Relaxed crystal structures

Li2InAlSe4 (Pc), relaxed in r2SCAN+rVV10:
{"group": "Pn", "cell": {"a": 6.684, "b": 7.017, "c": 8.323, "beta": 89.74}, "sites": [["In", "2a", 0.003, 0.8266, 0.125], ["Al", "2a", 0.5028, 0.6732, 0.873], ["Li", "2a", 0.0029, 0.8323, 0.6195], ["Li", "2a", 0.4985, 0.6585, 0.3738], ["Se", "2a", 0.392, 0.8234, 0.1144], ["Se", "2a", 0.8606, 0.6763, 0.8666], ["Se", "2a", 0.3815, 0.8225, 0.6343], ["Se", "2a", 0.8793, 0.6468, 0.3781]]}

LiMg2InSe4 (Pmn21), relaxed in r2SCAN+rVV10:
{"group": "Pmn2_1", "cell": {"a": 8.433, "b": 7.248, "c": 6.813}, "sites": [["Mg", "4b", 0.2485, 0.3321, 0], ["Li", "2a", 0, 0.1629, 0.4986], ["In", "2a", 0, 0.8306, 0.001], ["Se", "4b", 0.246, 0.3329, 0.3777], ["Se", "2a", 0, 0.1664, 0.8719], ["Se", "2a", 0, 0.8313, 0.3817]]}

BaInAlSe4 (I222), relaxed in r2SCAN+rVV10:
{"group": "I222", "cell": {"a": 7.977, "b": 8.069, "c": 6.462}, "sites": [["Ba", "2a", 0, 0, 0], ["Al", "2d", 0, 0.5, 0], ["In", "2b", 0.5, 0, 0], ["Se", "8k", 0.1721, 0.3359, 0.2278]]}

BaInAlSe4 (Ama2), relaxed in r2SCAN+rVV10:
{"group": "Ama2", "cell": {"a": 11.386, "b": 11.282, "c": 6.507}, "sites": [["Ba", "4a", 0, 0, 0], ["Al", "4b", 0.25, 0.2639, 0.011], ["In", "4b", 0.25, 0.2392, 0.5143], ["Se", "4b", 0.25, 0.0863, 0.2235], ["Se", "4b", 0.25, 0.4208, 0.2566], ["Se", "8c", 0.0827, 0.2595, 0.7837]]}

SrInAlSe4 (Ama2), relaxed in r2SCAN+rVV10:
{"group": "Ama2", "cell": {"a": 10.97, "b": 10.876, "c": 6.509}, "sites": [["Sr", "4a", 0, 0, 0], ["Al", "4b", 0.25, 0.2661, 0.0098], ["In", "4b", 0.25, 0.2333, 0.5146], ["Se", "4b", 0.25, 0.0798, 0.2172], ["Se", "4b", 0.25, 0.4253, 0.2612], ["Se", "8c", 0.0765, 0.2592, 0.7828]]}
